Relaxed structures from a DFT study of gaseous MoH2F; name: fluorodihydridomolybdenum

They can include metastable forms and fragments. An ion may have rearranged or come apart. Learned potentials proposed many of the starting structures.

The neutral form of MoH2F (1 F, 2 H and 1 Mo atoms, quartet), relaxed in ωB97X-D3(BJ):
4
pbc="F F F"
Mo -0.119 -0.013 0.337
H 0.329 -1.606 -0.056
H -1.466 0.388 -0.622
F 1.256 1.232 0.341

The cation of MoH2F (1 F, 2 H and 1 Mo atoms, charge +1, quintet), relaxed in ωB97X-D3(BJ):
4
pbc="F F F"
Mo -0.112 0.575 -0.027
H 0.122 -1.494 0.413
H 0.458 -1.46 -0.281
F -0.468 2.379 -0.106

The anion of MoH2F (1 F, 2 H and 1 Mo atoms, charge -1, quintet), relaxed in ωB97X-D3(BJ):
4
pbc="F F F"
Mo 0.097 0.092 0.035
H -0.042 -1.679 -0.034
H -1.556 0.146 -0.616
F 1.501 1.441 0.616
